Relaxed point defects in MgCd4O5 (R-3m)

Each is one defect in a periodic cell, named by the atoms that it adds and removes. Nearby atoms may have rearranged, and its site needn't be the most stable one. Unless it was free, the lattice is the bulk crystal's, which may come from another functional.

One O vacancy (Cd76Mg19O94, charge +2), relaxed in r2SCAN:
189
Lattice="-12.99 -5.6248 0 -11.3662 8.4372 0 -6.495 1.8749 -13.4703" pbc="T T T"
Mg -19.491 1.868 -13.469
Mg -24.356 4.695 -13.469
Mg -21.11 4.688 -13.466
Mg -17.864 4.685 -13.468
Mg -19.482 7.497 -13.468
O -17.862 -2.814 -12.355
O -19.495 -0.007 -12.354
O -16.244 -0.001 -12.356
O -27.6 2.816 -12.358
O -24.352 2.818 -12.358
O -21.113 2.812 -12.357
O -17.869 2.812 -12.361
O -8.12 2.805 -12.36
O -25.98 5.634 -12.352
O -22.731 5.63 -12.357
O -19.484 5.622 -12.362
O -21.107 8.433 -12.362
O -17.858 8.43 -12.361
O -22.743 -0.007 -12.343
O -12.994 0.013 -12.342
O -14.621 2.816 -12.343
O -11.37 2.812 -12.341
O -16.233 5.62 -12.349
O -12.99 5.628 -12.341
Cd -19.487 -1.881 -10.923
Cd -16.243 -1.873 -10.921
Cd -24.352 0.947 -10.932
Cd -21.111 0.938 -10.922
Cd -17.876 0.93 -10.929
Cd -14.622 0.931 -10.932
Cd -11.361 0.93 -10.933
Cd -8.108 0.93 -10.931
Cd -19.49 3.749 -10.923
Cd -16.249 3.749 -10.934
Cd -9.735 3.747 -10.934
Cd -25.978 3.765 -10.929
Cd -22.732 3.754 -10.922
Cd -12.991 3.751 -10.935
Cd -24.356 6.564 -10.921
Cd -21.108 6.56 -10.923
Cd -17.863 6.561 -10.923
Cd -14.617 6.572 -10.934
Cd -16.233 9.377 -10.924
O -21.126 -0.949 -9.522
O -17.87 -0.94 -9.522
O -14.616 -0.917 -9.52
O -11.364 -0.919 -9.521
O -22.749 1.869 -9.52
O -19.496 1.872 -9.524
O -16.252 1.87 -9.54
O -12.991 1.917 -9.47
O -9.731 1.866 -9.541
O -6.49 1.868 -9.524
O -27.602 4.695 -9.523
O -24.353 4.699 -9.523
O -21.108 4.688 -9.521
O -17.848 4.677 -9.523
O -14.579 4.668 -9.471
O -11.403 4.667 -9.469
O -19.478 7.492 -9.526
O -16.221 7.49 -9.524
O -12.989 7.515 -9.54
Cd -14.665 2.784 -8.188
Cd -11.316 2.783 -8.188
Cd -12.99 5.684 -8.189
Cd -17.861 -2.813 -8.129
Cd -14.613 -2.81 -8.132
Cd -22.724 0.006 -8.132
Cd -19.488 0 -8.133
Cd -16.244 -0.006 -8.136
Cd -12.99 -0.01 -8.132
Cd -9.737 -0.006 -8.136
Cd -24.354 2.821 -8.136
Cd -21.108 2.813 -8.13
Cd -17.87 2.811 -8.136
Cd -8.112 2.81 -8.137
Cd -22.733 5.624 -8.13
Cd -19.485 5.627 -8.13
Cd -16.247 5.63 -8.133
Cd -17.861 8.436 -8.134
Cd -14.616 8.446 -8.137
O -19.506 -1.877 -6.736
O -16.23 -1.856 -6.734
O -12.99 -1.859 -6.725
O -9.754 -1.857 -6.735
O -21.121 0.93 -6.725
O -17.849 0.947 -6.745
O -8.133 0.944 -6.745
O -4.86 0.921 -6.735
O -14.563 1.027 -6.735
O -11.419 1.028 -6.735
O -25.979 3.735 -6.746
O -22.741 3.732 -6.736
O -19.464 3.753 -6.735
O -16.134 3.751 -6.735
O -9.845 3.75 -6.735
O -14.563 6.474 -6.735
O -11.418 6.472 -6.735
O -17.848 6.556 -6.725
Cd -12.991 -3.752 -5.338
Cd -16.237 -3.748 -5.34
Cd -17.863 -0.937 -5.341
Cd -14.616 -0.944 -5.335
Cd -11.365 -0.946 -5.333
Cd -8.12 -0.934 -5.337
Cd -12.99 1.818 -5.281
Cd -22.725 1.881 -5.334
Cd -19.482 1.876 -5.337
Cd -16.246 1.87 -5.338
Cd -9.734 1.87 -5.338
Cd -6.494 1.874 -5.34
Cd -21.108 4.688 -5.341
Cd -17.869 4.691 -5.333
Cd -14.664 4.717 -5.281
Cd -11.316 4.717 -5.282
Cd -8.111 4.689 -5.335
Cd -16.243 7.507 -5.335
Cd -12.99 7.511 -5.339
O -24.355 2.793 -3.95
O -14.577 2.834 -4.001
O -11.402 2.834 -3.999
O -12.99 5.584 -4
O -17.862 -2.812 -3.95
O -14.617 -2.822 -3.947
O -11.368 -2.82 -3.947
O -19.475 0.003 -3.947
O -16.222 0.007 -3.95
O -12.991 -0.014 -3.93
O -9.76 0.01 -3.947
O -6.502 0.009 -3.945
O -3.25 -0.017 -3.949
O -21.099 2.816 -3.947
O -17.844 2.825 -3.948
O -8.133 2.823 -3.948
O -19.491 5.633 -3.946
O -16.249 5.635 -3.929
O -9.728 5.631 -3.93
Cd -14.614 -4.687 -2.549
Cd -16.238 -1.878 -2.548
Cd -12.991 -1.889 -2.541
Cd -9.747 -1.876 -2.546
Cd -6.507 -1.866 -2.54
Cd -21.094 0.945 -2.54
Cd -17.86 0.938 -2.549
Cd -14.618 0.928 -2.538
Cd -11.363 0.93 -2.536
Cd -8.118 0.939 -2.548
Cd -4.873 0.941 -2.548
Cd -22.727 3.748 -2.549
Cd -12.989 3.75 -2.535
Cd -19.484 3.757 -2.547
Cd -16.246 3.753 -2.537
Cd -9.731 3.752 -2.537
Cd -6.49 3.752 -2.548
Cd -14.619 6.571 -2.537
Cd -11.358 6.57 -2.538
O -12.99 -3.758 -1.118
O -9.742 -3.748 -1.115
O -17.857 -0.936 -1.113
O -14.618 -0.942 -1.112
O -11.37 -0.94 -1.112
O -8.123 -0.929 -1.11
O -4.873 -0.931 -1.109
O -22.726 1.876 -1.114
O -19.475 1.883 -1.116
O -16.228 1.883 -1.128
O -12.991 1.873 -1.129
O -9.747 1.881 -1.121
O -6.497 1.878 -1.109
O -3.249 1.871 -1.114
O -17.86 4.696 -1.11
O -14.611 4.689 -1.129
O -11.36 4.685 -1.127
O -8.111 4.688 -1.109
O -12.986 7.488 -1.128
Mg -14.614 -2.818 -0.001
Mg -11.369 -2.818 0
Mg -8.125 -2.811 0
Mg -19.479 0.008 -0.001
Mg -16.238 0 0
Mg -9.75 -0.005 0
Mg -6.498 0.004 -0.002
Mg -3.245 -0.002 -0.001
Mg -24.351 2.812 0
Mg -21.106 2.819 0
Mg -8.116 2.815 -0.002
Mg -4.871 2.813 -0.005
Mg -16.24 5.628 0.001
Mg -9.735 5.63 0

One Cd vacancy (Cd75Mg19O95, charge -2), relaxed in r2SCAN:
189
Lattice="-12.99 -5.6248 0 -11.3662 8.4372 0 -6.495 1.8749 -13.4703" pbc="T T T"
Mg -21.123 -0.947 -13.457
Mg -17.861 -0.935 -13.457
Mg -14.614 -0.919 -13.457
Mg -25.982 1.878 -13.463
Mg -22.748 1.869 -13.457
Mg -19.488 1.877 -13.458
Mg -16.241 1.874 -13.463
Mg -9.739 1.874 -13.463
Mg -6.497 1.875 -13.458
Mg -27.604 4.686 -13.458
Mg -24.354 4.69 -13.457
Mg -21.108 4.688 -13.461
Mg -17.847 4.678 -13.458
Mg -22.729 7.518 -13.458
Mg -19.484 7.498 -13.457
Mg -16.223 7.492 -13.457
Mg -12.99 1.945 -13.382
Mg -14.555 4.652 -13.383
Mg -11.427 4.653 -13.382
O -17.862 -2.812 -12.354
O -22.737 -0.001 -12.363
O -19.489 0.004 -12.355
O -16.243 -0.011 -12.355
O -12.99 0.003 -12.363
O -27.612 2.822 -12.354
O -24.351 2.821 -12.355
O -21.111 2.81 -12.356
O -17.873 2.813 -12.354
O -14.705 2.76 -12.428
O -11.275 2.76 -12.428
O -8.107 2.815 -12.355
O -25.976 5.626 -12.356
O -22.735 5.626 -12.356
O -19.484 5.626 -12.355
O -16.236 5.623 -12.362
O -12.991 5.729 -12.428
O -21.105 8.429 -12.354
O -17.863 8.434 -12.355
Cd -19.499 -1.876 -10.922
Cd -16.232 -1.862 -10.923
Cd -24.416 0.836 -10.913
Cd -21.13 0.926 -10.916
Cd -17.849 0.945 -10.927
Cd -8.132 0.945 -10.927
Cd -14.556 1.041 -10.914
Cd -11.424 1.04 -10.913
Cd -25.98 3.735 -10.927
Cd -22.744 3.741 -10.925
Cd -19.472 3.744 -10.925
Cd -16.121 3.75 -10.915
Cd -9.86 3.749 -10.913
Cd -14.555 6.461 -10.914
Cd -24.356 6.586 -10.917
Cd -21.11 6.577 -10.925
Cd -17.842 6.551 -10.917
Cd -16.23 9.363 -10.922
O -21.099 -0.948 -9.541
O -17.86 -0.936 -9.524
O -14.629 -0.94 -9.541
O -11.348 -0.942 -9.542
O -22.737 1.894 -9.541
O -19.488 1.866 -9.525
O -16.248 1.87 -9.52
O -9.732 1.869 -9.519
O -6.496 1.876 -9.525
O -27.603 4.687 -9.525
O -24.362 4.695 -9.524
O -21.109 4.687 -9.535
O -17.876 4.675 -9.541
O -19.477 7.502 -9.525
O -16.234 7.514 -9.542
O -12.99 7.512 -9.519
O -12.989 1.763 -9.414
O -14.714 4.744 -9.415
O -11.268 4.745 -9.414
Cd -14.577 2.835 -8.177
Cd -11.402 2.834 -8.175
Cd -12.991 5.583 -8.177
Cd -17.862 -2.812 -8.135
Cd -14.619 -2.81 -8.138
Cd -22.707 0.015 -8.104
Cd -19.484 -0.005 -8.138
Cd -16.222 0.009 -8.134
Cd -12.987 -0.028 -8.105
Cd -9.755 0.008 -8.134
Cd -24.357 2.798 -8.136
Cd -21.11 2.813 -8.142
Cd -17.849 2.819 -8.137
Cd -8.133 2.821 -8.134
Cd -22.73 5.625 -8.142
Cd -19.486 5.625 -8.141
Cd -16.265 5.64 -8.105
Cd -17.858 8.442 -8.139
Cd -14.615 8.42 -8.135
O -19.485 -1.877 -6.732
O -16.24 -1.874 -6.73
O -12.987 -1.881 -6.726
O -21.103 0.943 -6.725
O -17.868 0.933 -6.735
O -14.627 0.939 -6.708
O -11.348 0.939 -6.708
O -8.11 0.932 -6.735
O -4.869 0.939 -6.732
O -19.488 3.748 -6.736
O -16.247 3.733 -6.709
O -9.734 3.736 -6.707
O -25.98 3.761 -6.735
O -22.731 3.753 -6.734
O -12.991 3.752 -6.704
O -21.107 6.56 -6.735
O -17.868 6.567 -6.725
O -14.607 6.576 -6.709
O -11.377 6.579 -6.709
Cd -12.992 -3.754 -5.339
Cd -16.237 -3.749 -5.336
Cd -17.862 -0.937 -5.337
Cd -14.616 -0.934 -5.333
Cd -11.362 -0.934 -5.334
Cd -8.12 -0.932 -5.335
Cd -22.736 1.875 -5.335
Cd -19.481 1.876 -5.339
Cd -16.235 1.875 -5.338
Cd -12.988 1.875 -5.344
Cd -9.741 1.877 -5.335
Cd -6.497 1.874 -5.337
Cd -21.107 4.688 -5.342
Cd -17.861 4.683 -5.334
Cd -14.616 4.688 -5.345
Cd -11.365 4.69 -5.344
Cd -8.12 4.681 -5.329
Cd -16.234 7.503 -5.33
Cd -12.992 7.499 -5.34
O -17.867 -2.815 -3.938
O -14.609 -2.806 -3.945
O -11.365 -2.812 -3.942
O -19.487 0 -3.946
O -16.239 -0.002 -3.938
O -12.988 0 -3.933
O -9.738 -0.002 -3.938
O -6.493 0.006 -3.936
O -3.245 0.008 -3.939
O -24.356 2.818 -3.933
O -21.109 2.814 -3.942
O -17.866 2.81 -3.931
O -14.612 2.813 -3.929
O -11.368 2.818 -3.935
O -8.108 2.805 -3.928
O -19.484 5.621 -3.947
O -16.241 5.623 -3.94
O -12.991 5.625 -3.93
O -9.745 5.627 -3.94
Cd -14.611 -4.686 -2.546
Cd -16.242 -1.878 -2.536
Cd -12.993 -1.875 -2.542
Cd -9.742 -1.876 -2.547
Cd -6.494 -1.869 -2.536
Cd -21.109 0.939 -2.548
Cd -17.862 0.94 -2.546
Cd -14.618 0.937 -2.543
Cd -11.368 0.94 -2.547
Cd -8.122 0.935 -2.525
Cd -4.868 0.937 -2.526
Cd -12.985 3.749 -2.543
Cd -9.739 3.748 -2.536
Cd -22.732 3.75 -2.545
Cd -19.484 3.755 -2.541
Cd -16.235 3.756 -2.542
Cd -6.494 3.754 -2.526
Cd -14.61 6.562 -2.548
Cd -11.364 6.558 -2.542
O -9.746 -3.757 -1.114
O -12.98 -3.748 -1.113
O -8.124 -0.961 -1.139
O -4.861 -0.959 -1.139
O -17.846 -0.92 -1.138
O -14.608 -0.934 -1.108
O -11.37 -0.941 -1.114
O -22.736 1.883 -1.113
O -19.487 1.882 -1.113
O -16.235 1.882 -1.112
O -12.996 1.875 -1.111
O -9.764 1.88 -1.137
O -6.494 1.874 -1.098
O -3.223 1.882 -1.139
O -17.86 4.683 -1.109
O -14.609 4.684 -1.111
O -11.37 4.691 -1.106
O -8.134 4.706 -1.14
O -12.982 7.498 -1.112

One Mg vacancy (Cd76Mg18O95, charge -2), relaxed in r2SCAN:
189
Lattice="-12.99 -5.6248 0 -11.3662 8.4372 0 -6.495 1.8749 -13.4703" pbc="T T T"
Mg -14.615 -0.939 -13.464
Mg -22.735 1.874 -13.467
Mg -24.356 4.688 -13.467
Mg -21.109 4.686 -13.468
Mg -17.86 4.688 -13.464
Mg -11.366 4.686 -13.464
O -22.76 0.044 -12.36
O -19.487 0.018 -12.352
O -16.213 0.045 -12.358
O -27.588 2.803 -12.353
O -14.615 2.812 -12.361
O -11.421 2.812 -12.358
O -25.93 5.624 -12.36
O -19.511 5.58 -12.36
O -16.21 5.579 -12.359
O -21.125 8.428 -12.354
O -17.681 -2.708 -12.279
O -12.992 -0.005 -12.348
O -24.357 2.816 -12.348
O -21.114 2.811 -12.348
O -17.865 2.814 -12.347
O -8.301 2.917 -12.279
O -22.73 5.622 -12.348
O -12.987 5.626 -12.348
O -17.861 8.229 -12.281
Cd -19.486 -1.939 -11.043
Cd -8.063 0.97 -11.045
Cd -16.292 9.406 -11.042
Cd -16.193 -1.851 -10.888
Cd -24.362 0.949 -10.922
Cd -21.112 0.917 -10.924
Cd -17.862 0.918 -10.926
Cd -14.606 0.942 -10.925
Cd -11.35 0.947 -10.926
Cd -22.733 3.749 -10.92
Cd -19.493 3.74 -10.923
Cd -16.235 3.74 -10.924
Cd -25.997 3.761 -10.923
Cd -13 3.754 -10.924
Cd -9.788 3.776 -10.889
Cd -17.861 6.512 -10.891
Cd -24.346 6.559 -10.922
Cd -21.092 6.57 -10.925
Cd -14.631 6.572 -10.924
O -6.495 1.876 -9.559
O -21.098 -0.928 -9.517
O -17.877 -0.927 -9.518
O -14.603 -0.933 -9.508
O -11.373 -0.943 -9.526
O -22.73 1.876 -9.519
O -19.486 1.883 -9.526
O -16.236 1.875 -9.522
O -12.991 1.874 -9.523
O -9.744 1.857 -9.519
O -27.602 4.67 -9.517
O -24.357 4.683 -9.519
O -21.113 4.689 -9.519
O -17.859 4.675 -9.511
O -14.613 4.687 -9.521
O -11.379 4.695 -9.509
O -19.497 7.508 -9.52
O -16.221 7.508 -9.517
O -12.984 7.496 -9.527
Cd -17.866 -2.815 -8.165
Cd -8.115 2.81 -8.166
Cd -17.859 8.446 -8.166
Cd -14.618 -2.826 -8.122
Cd -22.726 0.003 -8.122
Cd -19.488 -0.009 -8.145
Cd -16.247 -0.003 -8.13
Cd -12.984 -0.003 -8.126
Cd -9.734 0.003 -8.147
Cd -24.359 2.81 -8.121
Cd -21.112 2.813 -8.124
Cd -17.864 2.807 -8.129
Cd -14.614 2.812 -8.131
Cd -11.361 2.806 -8.129
Cd -22.736 5.622 -8.124
Cd -19.489 5.634 -8.13
Cd -16.232 5.634 -8.128
Cd -12.991 5.634 -8.12
Cd -14.618 8.443 -8.139
O -19.489 -1.881 -6.743
O -16.244 -1.878 -6.742
O -12.994 -1.881 -6.731
O -9.743 -1.875 -6.735
O -21.107 0.942 -6.729
O -17.864 0.941 -6.731
O -14.616 0.936 -6.735
O -11.367 0.93 -6.731
O -8.112 0.941 -6.743
O -4.878 0.947 -6.746
O -25.973 3.74 -6.725
O -22.74 3.746 -6.727
O -12.987 3.746 -6.74
O -9.745 3.744 -6.741
O -19.485 3.757 -6.739
O -16.236 3.751 -6.735
O -17.858 6.568 -6.739
O -14.608 6.565 -6.729
O -11.362 6.568 -6.728
Cd -17.861 -0.947 -5.351
Cd -16.234 -3.756 -5.331
Cd -12.993 -3.758 -5.304
Cd -14.62 -0.947 -5.342
Cd -11.363 -0.947 -5.34
Cd -8.116 -0.935 -5.346
Cd -22.736 1.878 -5.305
Cd -19.491 1.881 -5.341
Cd -16.238 1.875 -5.339
Cd -12.988 1.88 -5.341
Cd -9.74 1.874 -5.346
Cd -6.493 1.877 -5.349
Cd -21.118 4.684 -5.323
Cd -17.867 4.689 -5.344
Cd -14.605 4.69 -5.34
Cd -11.363 4.696 -5.325
Cd -8.126 4.684 -5.349
Cd -16.234 7.513 -5.349
Cd -12.985 7.502 -5.305
O -14.631 -2.821 -3.953
O -11.354 -2.821 -3.95
O -19.473 -0.008 -3.962
O -12.992 0.012 -3.959
O -9.739 -0.002 -3.951
O -6.495 0.004 -3.951
O -3.249 0.017 -3.954
O -21.108 2.83 -3.951
O -8.122 2.811 -3.951
O -16.249 5.62 -3.962
O -12.975 5.614 -3.953
O -9.753 5.615 -3.953
O -17.867 -2.809 -3.944
O -16.239 0 -3.95
O -24.356 2.81 -3.911
O -17.86 2.813 -3.948
O -14.616 2.812 -3.948
O -11.366 2.804 -3.944
O -19.478 5.63 -3.944
Cd -12.991 -1.825 -2.579
Cd -21.064 0.911 -2.582
Cd -8.118 0.938 -2.551
Cd -14.658 6.538 -2.582
Cd -16.221 -1.885 -2.546
Cd -9.76 -1.883 -2.545
Cd -6.506 -1.872 -2.548
Cd -17.852 0.933 -2.547
Cd -14.617 0.947 -2.546
Cd -11.358 0.947 -2.548
Cd -4.855 0.926 -2.547
Cd -19.501 3.74 -2.544
Cd -16.246 3.745 -2.546
Cd -6.49 3.738 -2.548
Cd -12.99 3.77 -2.545
Cd -9.739 3.77 -2.546
Cd -14.56 -4.719 -2.428
Cd -22.789 3.717 -2.426
Cd -11.366 6.626 -2.427
O -12.99 -3.542 -1.189
O -22.551 1.77 -1.191
O -13.171 7.395 -1.191
O -9.726 -3.741 -1.117
O -17.864 -0.939 -1.123
O -14.641 -0.892 -1.111
O -11.341 -0.893 -1.11
O -8.122 -0.935 -1.122
O -4.922 -0.937 -1.11
O -19.431 1.875 -1.112
O -16.237 1.875 -1.109
O -12.987 1.873 -1.123
O -9.738 1.876 -1.122
O -6.495 1.871 -1.122
O -3.263 1.884 -1.117
O -14.639 4.641 -1.112
O -8.092 4.643 -1.111
O -17.86 4.692 -1.123
O -11.365 4.669 -1.118
Mg -14.604 -2.832 0
Mg -11.377 -2.832 0
Mg -19.486 0.001 -0.006
Mg -12.991 -0.001 -0.006
Mg -9.743 0.001 -0.002
Mg -6.496 -0.002 -0.003
Mg -3.226 0.001 0
Mg -21.131 2.811 0.001
Mg -8.116 2.813 -0.003
Mg -16.237 5.626 -0.007
Mg -12.98 5.644 -0.001
Mg -9.753 5.644 0
